Relaxed structures: Cmcm TiSi2(010) on F-43m BP(110)

6 cells of TiSi2(010) on 5 of BP(110), with [201] along [1-11]; the film is strained by +0.7% and −4.5% in the plane and +1.4% along its normal. The learned potential PET-MAD placed the film on the substrate, for up to three pairs of terminations. DFT then relaxed up to 6 Å on each side of the interface, with the rest of the substrate held and the rest of the film rigid, and the same atoms of each slab alone.

The strained slab of Cmcm TiSi2(010) alone (48 Si and 24 Ti atoms), relaxed in r2SCAN+rVV10:
72
Lattice="-6.4021 4.527 0 -3.201 -9.0539 0 0 0 25.6" pbc="T T F"
Si -5.61 -5.05 6.327
Si -4.01 -0.523 6.384
Ti -3.283 -5.842 6.935
Ti -7.938 -4.258 6.934
Ti -4.813 -2.792 6.946
Ti -1.675 -1.317 6.941
Ti -6.344 0.27 6.941
Ti -3.206 1.746 6.946
Si -4.026 -8.107 7.437
Si -2.428 -3.58 7.439
Si -7.195 -1.993 7.438
Si -5.592 2.534 7.438
Si -7.054 -5.688 8.845
Si -4.166 -4.411 8.845
Si -5.457 -1.163 8.848
Si -2.562 0.117 8.848
Si -8.811 -2.786 8.991
Si -7.211 1.741 8.991
Ti -4.816 -6.661 9.716
Ti -6.405 -3.438 9.716
Ti -3.217 -2.133 9.714
Ti -8.011 -0.523 9.67
Ti -4.802 1.088 9.714
Ti -6.411 4.004 9.67
Si -4.012 -8.084 11.696
Si -3.22 -5.814 11.652
Si -5.61 -5.05 11.673
Si -8 -4.285 11.652
Si -2.411 -3.557 11.695
Si -4.81 -2.786 11.674
Si -7.209 -2.016 11.696
Si -1.62 -1.287 11.652
Si -4.01 -0.523 11.674
Si -6.399 0.242 11.652
Si -3.21 1.741 11.674
Si -5.608 2.511 11.695
Ti -7.211 -5.804 13.689
Ti -4.01 -4.295 13.689
Ti -8.812 -2.786 13.689
Ti -5.611 -1.277 13.689
Ti -2.409 0.232 13.689
Ti -7.211 1.741 13.689
Si -4.81 -6.559 14.339
Si -6.411 -3.541 14.339
Si -3.21 -2.032 14.339
Si -8.011 -0.523 14.339
Si -4.81 0.986 14.339
Si -6.411 4.004 14.339
Si -3.211 -5.809 15.938
Si -8.013 -4.3 15.938
Si -4.812 -2.791 15.938
Si -1.611 -1.282 15.938
Si -6.412 0.227 15.938
Si -3.211 1.736 15.938
Ti -4.011 -8.072 16.494
Ti -5.612 -5.054 16.494
Ti -2.41 -3.545 16.494
Ti -7.212 -2.036 16.494
Ti -4.011 -0.527 16.494
Ti -5.611 2.491 16.494
Si -4.819 -6.562 18.549
Si -7.213 -5.809 18.527
Si -4.012 -4.3 18.527
Si -6.42 -3.544 18.549
Si -8.813 -2.791 18.527
Si -3.219 -2.035 18.549
Si -5.612 -1.282 18.527
Si -8.02 -0.526 18.549
Si -2.411 0.227 18.527
Si -4.819 0.983 18.549
Si -7.213 1.736 18.527
Si -6.42 4.001 18.549

The interface (70 B, 70 P, 48 Si and 24 Ti atoms), relaxed in r2SCAN+rVV10:
212
Lattice="-6.4021 4.527 0 -3.201 -9.0539 0 0 0 48" pbc="T T F"
P -3.201 -7.967 6.588
P -6.402 -3.44 6.588
P -3.201 -3.44 6.588
P -6.402 1.087 6.588
P -3.201 1.087 6.588
B -4.801 -7.025 7.059
B -8.002 -2.498 7.059
B -4.801 -2.498 7.059
B -1.599 -2.498 7.059
B -4.801 2.029 7.059
B -3.201 -9.05 8.307
P -8.002 -5.627 8.33
P -4.801 -5.627 8.33
B -6.402 -4.523 8.307
B -3.201 -4.523 8.307
P -8.002 -1.1 8.33
P -4.801 -1.1 8.33
P -1.6 -1.1 8.33
B -6.402 0.004 8.307
B -3.201 0.004 8.307
P -3.2 -7.926 9.927
B -4.801 -6.792 9.94
P -6.401 -3.399 9.927
P -3.2 -3.399 9.927
B -8.002 -2.265 9.94
B -4.801 -2.265 9.94
B -1.599 -2.265 9.94
P -6.401 1.128 9.927
P -3.2 1.128 9.927
B -4.801 2.262 9.94
P -4.802 -5.659 11.534
B -6.402 -4.527 11.534
B -3.201 -4.527 11.534
P -8.003 -1.132 11.534
P -4.802 -1.132 11.534
P -1.601 -1.132 11.534
B -6.402 0 11.534
B -3.201 0 11.534
B 0 0 11.534
P -4.802 3.395 11.534
P -3.201 -7.922 13.134
B -4.802 -6.79 13.134
P -6.402 -3.395 13.134
P -3.201 -3.395 13.134
B -8.003 -2.264 13.134
B -4.802 -2.264 13.134
B -1.6 -2.264 13.134
P -6.402 1.132 13.134
P -3.201 1.132 13.134
B -4.802 2.263 13.134
P -4.802 -5.659 14.735
B -6.402 -4.527 14.735
B -3.201 -4.527 14.735
P -8.003 -1.132 14.735
P -4.802 -1.132 14.735
P -1.601 -1.132 14.735
B -6.402 0 14.735
B -3.201 0 14.735
B 0 0 14.735
P -4.802 3.395 14.735
P -3.201 -7.922 16.335
B -4.802 -6.79 16.335
P -6.402 -3.395 16.335
P -3.201 -3.395 16.335
B -8.003 -2.264 16.335
B -4.802 -2.264 16.335
B -1.6 -2.264 16.335
P -6.402 1.132 16.335
P -3.201 1.132 16.335
B -4.802 2.263 16.335
P -4.802 -5.659 17.936
B -6.402 -4.527 17.936
B -3.201 -4.527 17.936
P -8.003 -1.132 17.936
P -4.802 -1.132 17.936
P -1.601 -1.132 17.936
B -6.402 0 17.936
B -3.201 0 17.936
B 0 0 17.936
P -4.802 3.395 17.936
P -3.201 -7.922 19.536
B -4.802 -6.79 19.536
P -6.402 -3.395 19.536
P -3.201 -3.395 19.536
B -8.003 -2.264 19.536
B -4.802 -2.264 19.536
B -1.6 -2.264 19.536
P -6.402 1.132 19.536
P -3.201 1.132 19.536
B -4.802 2.263 19.536
P -4.802 -5.659 21.137
B -6.402 -4.527 21.137
B -3.201 -4.527 21.137
P -8.003 -1.132 21.137
P -4.802 -1.132 21.137
P -1.601 -1.132 21.137
B -6.402 0 21.137
B -3.201 0 21.137
B 0 0 21.137
P -4.802 3.395 21.137
P -3.198 -7.922 22.746
B -4.796 -6.787 22.741
P -6.398 -3.394 22.741
P -3.202 -3.395 22.742
B -8.003 -2.261 22.745
B -4.799 -2.262 22.721
B -1.601 -2.264 22.738
P -6.405 1.136 22.722
P -3.196 1.138 22.74
B -4.798 2.264 22.722
P -7.982 -5.663 24.313
B -6.394 -4.521 24.347
P -4.805 -1.116 24.298
P -1.602 -1.118 24.34
B -6.408 0.006 24.307
B -3.196 0 24.338
B -6.391 4.517 24.349
P -4.796 -5.663 24.356
B -3.204 -4.52 24.354
P -8.008 -1.129 24.355
B -4.772 -6.843 25.93
B -1.606 -2.268 25.921
B -4.834 -2.24 25.863
P -6.4 1.174 25.87
B -4.772 2.241 25.876
P -3.179 -7.943 25.969
P -6.394 -3.379 25.956
P -3.235 -3.357 25.96
B -7.997 -2.265 25.963
P -3.184 1.104 25.975
P -7.903 -5.646 27.405
P -4.892 -1.074 27.411
B -6.459 0.114 27.45
B -3.25 -4.564 27.465
B -6.37 -4.497 27.532
P -4.872 -5.72 27.56
B -9.494 -4.566 27.565
P -1.533 -1.186 27.602
P -8.03 -1.086 27.559
B -3.231 -0.085 27.55
Si -8.902 -3.291 29.166
Si -7.05 1.092 29.194
Si -5.48 -2.044 29.339
Si -4.156 2.696 29.442
Si -4.021 -4.687 29.454
Si -2.481 -0.114 29.544
Ti -4.847 -6.924 30.113
Ti -3.001 -2.565 30.1
Ti -4.822 0.363 30.082
Ti -6.532 3.515 30.058
Ti -6.516 -4.093 30.172
Ti -7.96 -1.175 30.162
Si -3.215 -6.328 32.093
Si -5.637 -5.575 32.138
Si -8.062 -4.828 32.096
Si -2.366 -4.082 32.098
Si -4.795 -3.333 32.077
Si -7.214 -2.589 32.148
Si -1.586 -1.809 32.096
Si -3.997 -1.08 32.091
Si -6.395 -0.331 32.086
Si -0.822 0.477 32.079
Si -3.223 1.214 32.064
Si -5.613 1.949 32.061
Ti -4.006 -4.829 34.134
Ti -8.826 -3.325 34.142
Ti -5.596 -1.819 34.135
Ti -2.417 -0.302 34.116
Ti -7.194 1.2 34.13
Ti -4.026 2.711 34.123
Si -4.811 -7.096 34.728
Si -6.411 -4.078 34.728
Si -3.21 -2.569 34.728
Si -8.012 -1.06 34.728
Si -4.811 0.449 34.728
Si -6.411 3.467 34.728
Si -3.208 -6.344 36.308
Si -8.01 -4.835 36.308
Si -4.809 -3.326 36.308
Si -1.608 -1.817 36.308
Si -6.41 -0.308 36.308
Si -3.208 1.2 36.308
Ti -5.608 -5.591 36.91
Ti -2.407 -4.082 36.91
Ti -7.209 -2.573 36.91
Ti -4.008 -1.064 36.91
Ti -0.806 0.445 36.91
Ti -5.608 1.954 36.91
Si -4.807 -7.095 38.942
Si -4.009 -4.829 38.903
Si -6.407 -4.077 38.942
Si -8.811 -3.32 38.903
Si -3.206 -2.568 38.942
Si -5.61 -1.811 38.903
Si -8.008 -1.059 38.942
Si -2.409 -0.302 38.903
Si -4.807 0.45 38.942
Si -7.21 1.207 38.903
Si -4.009 2.716 38.903
Si -6.407 3.468 38.942
Ti -3.208 -6.338 40.892
Ti -8.01 -4.829 40.892
Ti -4.809 -3.321 40.892
Ti -1.608 -1.812 40.892
Ti -6.41 -0.303 40.892
Ti -3.208 1.206 40.892
Si -5.608 -5.585 41.539
Si -2.407 -4.076 41.539
Si -7.209 -2.567 41.539
Si -4.008 -1.058 41.539
Si -0.807 0.451 41.539
Si -5.608 1.96 41.539

The strained slab of Cmcm TiSi2(010) alone (48 Si and 24 Ti atoms), relaxed in r2SCAN+rVV10:
72
Lattice="-6.4021 4.527 0 -3.201 -9.0539 0 0 0 25.6" pbc="T T F"
Si -3.999 -4.813 6.913
Si -8.8 -3.304 6.913
Si -5.599 -1.795 6.913
Si -2.398 -0.286 6.913
Si -7.2 1.223 6.913
Si -3.999 2.732 6.913
Ti -4.799 -7.076 7.427
Ti -6.399 -4.058 7.427
Ti -3.199 -2.549 7.427
Ti -8 -1.04 7.427
Ti -4.799 0.469 7.427
Ti -6.399 3.487 7.427
Si -3.199 -6.32 9.376
Si -5.6 -5.566 9.412
Si -8 -4.811 9.376
Si -2.399 -4.058 9.412
Si -4.8 -3.302 9.376
Si -7.2 -2.549 9.412
Si -1.598 -1.793 9.376
Si -3.999 -1.04 9.412
Si -6.4 -0.284 9.376
Si -0.798 0.469 9.412
Si -3.199 1.225 9.376
Si -5.6 1.979 9.412
Ti -4 -4.811 11.408
Ti -8.801 -3.302 11.408
Ti -5.6 -1.793 11.408
Ti -2.399 -0.284 11.408
Ti -7.201 1.225 11.408
Ti -4 2.734 11.408
Si -4.8 -7.074 12.016
Si -6.401 -4.057 12.016
Si -3.2 -2.548 12.016
Si -8.001 -1.039 12.016
Si -4.8 0.47 12.016
Si -6.401 3.488 12.016
Si -3.198 -6.323 13.596
Si -8 -4.814 13.596
Si -4.799 -3.305 13.596
Si -1.598 -1.796 13.596
Si -6.399 -0.287 13.596
Si -3.198 1.222 13.596
Ti -5.598 -5.569 14.198
Ti -2.397 -4.06 14.198
Ti -7.198 -2.551 14.198
Ti -3.997 -1.043 14.198
Ti -0.796 0.467 14.198
Ti -5.598 1.975 14.198
Si -4.796 -7.073 16.23
Si -3.999 -4.807 16.191
Si -6.397 -4.055 16.23
Si -8.801 -3.298 16.191
Si -3.196 -2.546 16.23
Si -5.6 -1.789 16.191
Si -7.997 -1.037 16.23
Si -2.399 -0.28 16.191
Si -4.796 0.472 16.23
Si -7.2 1.229 16.191
Si -3.999 2.738 16.191
Si -6.397 3.49 16.23
Ti -3.198 -6.317 18.18
Ti -8 -4.808 18.18
Ti -4.799 -3.299 18.18
Ti -1.598 -1.79 18.18
Ti -6.399 -0.281 18.18
Ti -3.198 1.228 18.18
Si -5.598 -5.563 18.827
Si -2.397 -4.054 18.827
Si -7.198 -2.545 18.827
Si -3.997 -1.036 18.827
Si -0.796 0.473 18.827
Si -5.598 1.982 18.827

The interface (70 B, 70 P, 48 Si and 24 Ti atoms), relaxed in r2SCAN+rVV10:
212
Lattice="-6.4021 4.527 0 -3.201 -9.0539 0 0 0 48" pbc="T T F"
P -3.201 -7.967 6.725
P -6.402 -3.44 6.725
P -3.201 -3.44 6.725
P -6.402 1.087 6.725
P -3.201 1.087 6.725
B -4.801 -7.025 7.196
B -8.002 -2.498 7.196
B -4.801 -2.498 7.196
B -1.599 -2.498 7.196
B -4.801 2.029 7.196
B -3.201 -9.05 8.444
B -6.402 -4.523 8.444
B -3.201 -4.523 8.444
B -6.402 0.004 8.444
B -3.201 0.004 8.444
P -8.002 -5.627 8.466
P -4.801 -5.627 8.466
P -8.002 -1.1 8.466
P -4.801 -1.1 8.466
P -1.6 -1.1 8.466
P -3.2 -7.926 10.064
B -4.801 -6.792 10.077
P -6.401 -3.399 10.064
P -3.2 -3.399 10.064
B -8.002 -2.265 10.077
B -4.801 -2.265 10.077
B -1.599 -2.265 10.077
P -6.401 1.128 10.064
P -3.2 1.128 10.064
B -4.801 2.262 10.077
P -4.802 -5.659 11.67
B -6.402 -4.527 11.67
B -3.201 -4.527 11.67
P -8.003 -1.132 11.67
P -4.802 -1.132 11.67
P -1.601 -1.132 11.67
B -6.402 0 11.67
B -3.201 0 11.67
B 0 0 11.67
P -4.802 3.395 11.67
P -3.201 -7.922 13.271
B -4.802 -6.79 13.271
P -6.402 -3.395 13.271
P -3.201 -3.395 13.271
B -8.003 -2.264 13.271
B -4.802 -2.264 13.271
B -1.6 -2.264 13.271
P -6.402 1.132 13.271
P -3.201 1.132 13.271
B -4.802 2.263 13.271
P -4.802 -5.659 14.871
B -6.402 -4.527 14.871
B -3.201 -4.527 14.871
P -8.003 -1.132 14.871
P -4.802 -1.132 14.871
P -1.601 -1.132 14.871
B -6.402 0 14.871
B -3.201 0 14.871
B 0 0 14.871
P -4.802 3.395 14.871
P -3.201 -7.922 16.472
B -4.802 -6.79 16.472
P -6.402 -3.395 16.472
P -3.201 -3.395 16.472
B -8.003 -2.264 16.472
B -4.802 -2.264 16.472
B -1.6 -2.264 16.472
P -6.402 1.132 16.472
P -3.201 1.132 16.472
B -4.802 2.263 16.472
P -4.802 -5.659 18.072
B -6.402 -4.527 18.072
B -3.201 -4.527 18.072
P -8.003 -1.132 18.072
P -4.802 -1.132 18.072
P -1.601 -1.132 18.072
B -6.402 0 18.072
B -3.201 0 18.072
B 0 0 18.072
P -4.802 3.395 18.072
P -3.201 -7.922 19.673
B -4.802 -6.79 19.673
P -6.402 -3.395 19.673
P -3.201 -3.395 19.673
B -8.003 -2.264 19.673
B -4.802 -2.264 19.673
B -1.6 -2.264 19.673
P -6.402 1.132 19.673
P -3.201 1.132 19.673
B -4.802 2.263 19.673
P -4.802 -5.659 21.273
B -6.402 -4.527 21.273
B -3.201 -4.527 21.273
P -8.003 -1.132 21.273
P -4.802 -1.132 21.273
P -1.601 -1.132 21.273
B -6.402 0 21.273
B -3.201 0 21.273
B 0 0 21.273
P -4.802 3.395 21.273
P -3.198 -7.922 22.877
B -4.796 -6.791 22.866
P -6.402 -3.399 22.872
P -3.2 -3.394 22.872
B -7.996 -2.261 22.868
B -4.803 -2.259 22.878
B -1.604 -2.264 22.873
P -6.401 1.13 22.895
P -3.197 1.136 22.867
B -4.801 2.265 22.886
P -4.789 -5.656 24.459
B -6.39 -4.542 24.465
B -3.193 -4.529 24.467
P -7.999 -1.141 24.47
P -4.789 -1.121 24.485
P -1.606 -1.125 24.466
B -6.398 0.007 24.523
B -3.203 0.025 24.469
B -0.01 -0.01 24.477
P -4.813 3.398 24.499
B -4.782 -6.786 26.048
P -6.359 -3.405 26.046
B -8.005 -2.359 26.003
P -3.205 1.203 26.049
P -3.233 -7.944 26.082
P -3.172 -3.403 26.072
B -4.769 -2.283 26.063
B -1.616 -2.272 26.055
B -4.818 2.302 26.144
P -6.421 1.143 26.166
P -8.005 -1.265 27.546
P -4.706 -5.627 27.608
B -3.103 -4.555 27.628
P -4.781 -1.072 27.603
P -1.682 -1.096 27.598
B -3.245 0.107 27.595
P -7.998 -5.526 27.74
B -6.28 -4.472 27.658
B -6.469 -0.127 27.687
B -0.093 0.019 27.708
Si -3.602 1.017 29.438
Si -3.031 -3.982 29.634
Si -5.93 -3.597 29.552
Si -7.991 -2.339 29.696
Si -6.85 -0.131 29.728
Si -1.041 0.473 29.713
Si -3.984 -6.307 29.755
Si -1.923 -1.823 29.762
Si -4.415 -1.622 29.789
Si -5.828 1.955 30.043
Si -8.435 -4.802 30.084
Si -6.297 -5.878 30.217
Ti -6.216 -1.808 31.603
Ti -2.928 -0.316 31.641
Ti -4.593 -4.813 31.77
Ti -1.342 -3.297 31.75
Ti -2.981 -7.802 31.916
Ti -4.624 2.763 32.124
Si -2.193 -5.533 32.44
Si -3.778 -2.538 32.427
Si -5.347 0.439 32.411
Si -5.389 -7.088 32.455
Si -7.003 -4.023 32.499
Si -0.588 -1.023 32.493
Si -3.78 -6.313 34.026
Si -5.368 -3.288 34.033
Si -2.184 -1.793 34.034
Si -6.966 -0.285 34
Si -8.595 -4.782 34.102
Si -3.765 1.205 34.061
Ti -6.176 -5.562 34.663
Ti -2.975 -4.053 34.663
Ti -7.777 -2.544 34.663
Ti -4.575 -1.035 34.663
Ti -1.374 0.474 34.663
Ti -6.176 1.983 34.663
Si -2.977 -7.824 36.652
Si -5.379 -7.069 36.662
Si -2.178 -5.56 36.662
Si -4.577 -4.806 36.652
Si -6.979 -4.051 36.662
Si -1.376 -3.297 36.652
Si -3.778 -2.542 36.662
Si -6.178 -1.788 36.652
Si -0.577 -1.033 36.662
Si -2.977 -0.279 36.652
Si -5.379 0.476 36.662
Si -4.577 2.739 36.652
Ti -3.777 -6.315 38.618
Ti -8.578 -4.806 38.618
Ti -5.377 -3.297 38.618
Ti -2.176 -1.788 38.618
Ti -6.978 -0.279 38.618
Ti -3.777 1.23 38.618
Si -6.178 -5.56 39.344
Si -2.977 -4.051 39.344
Si -7.779 -2.542 39.344
Si -4.578 -1.033 39.344
Si -1.377 0.476 39.344
Si -6.178 1.984 39.344
Si -2.977 -7.824 41.061
Si -4.578 -4.806 41.061
Si -1.377 -3.297 41.061
Si -6.178 -1.788 41.061
Si -2.977 -0.279 41.061
Si -4.578 2.739 41.061
Ti -5.378 -7.071 41.302
Ti -2.176 -5.562 41.302
Ti -6.978 -4.053 41.302
Ti -3.777 -2.544 41.302
Ti -0.576 -1.035 41.302
Ti -5.378 0.474 41.302

The strained slab of Cmcm TiSi2(010) alone (48 Si and 24 Ti atoms), relaxed in r2SCAN+rVV10:
72
Lattice="-6.4021 4.527 0 -3.201 -9.0539 0 0 0 25.6" pbc="T T F"
Si -3.784 -6.186 6.963
Si -8.585 -4.677 6.962
Si -5.385 -3.168 6.963
Si -2.184 -1.659 6.964
Si -6.985 -0.15 6.963
Si -3.784 1.359 6.964
Si -6.185 -5.431 7.09
Si -2.984 -3.922 7.091
Si -7.785 -2.413 7.091
Si -4.585 -0.904 7.09
Si -1.383 0.605 7.09
Si -6.185 2.113 7.091
Ti -2.984 -7.695 9.118
Ti -4.584 -4.677 9.118
Ti -1.383 -3.168 9.118
Ti -6.185 -1.659 9.118
Ti -2.984 -0.15 9.118
Ti -4.584 2.868 9.118
Si -5.384 -6.94 9.639
Si -2.183 -5.431 9.639
Si -6.985 -3.922 9.639
Si -3.784 -2.413 9.639
Si -0.583 -0.904 9.639
Si -5.384 0.605 9.639
Si -3.784 -6.186 11.252
Si -8.586 -4.677 11.252
Si -5.385 -3.168 11.252
Si -2.184 -1.659 11.252
Si -6.985 -0.15 11.252
Si -3.784 1.359 11.252
Ti -6.185 -5.431 11.91
Ti -2.984 -3.922 11.91
Ti -7.785 -2.413 11.91
Ti -4.584 -0.904 11.91
Ti -1.383 0.605 11.91
Ti -6.185 2.114 11.91
Si -2.986 -7.694 13.899
Si -5.388 -6.939 13.909
Si -2.187 -5.43 13.909
Si -4.586 -4.676 13.899
Si -6.988 -3.921 13.909
Si -1.385 -3.167 13.899
Si -3.787 -2.412 13.909
Si -6.187 -1.658 13.899
Si -0.586 -0.903 13.909
Si -2.986 -0.149 13.899
Si -5.388 0.606 13.909
Si -4.586 2.869 13.899
Ti -3.786 -6.185 15.865
Ti -8.587 -4.676 15.865
Ti -5.386 -3.167 15.865
Ti -2.185 -1.658 15.865
Ti -6.987 -0.149 15.865
Ti -3.786 1.36 15.865
Si -6.187 -5.43 16.591
Si -2.986 -3.921 16.591
Si -7.788 -2.412 16.591
Si -4.587 -0.903 16.591
Si -1.385 0.606 16.591
Si -6.187 2.115 16.591
Si -2.986 -7.693 18.308
Si -4.587 -4.676 18.308
Si -1.385 -3.167 18.308
Si -6.187 -1.658 18.308
Si -2.986 -0.149 18.308
Si -4.587 2.869 18.308
Ti -5.386 -6.94 18.549
Ti -2.185 -5.431 18.549
Ti -6.987 -3.922 18.549
Ti -3.786 -2.413 18.549
Ti -0.585 -0.904 18.549
Ti -5.386 0.605 18.549
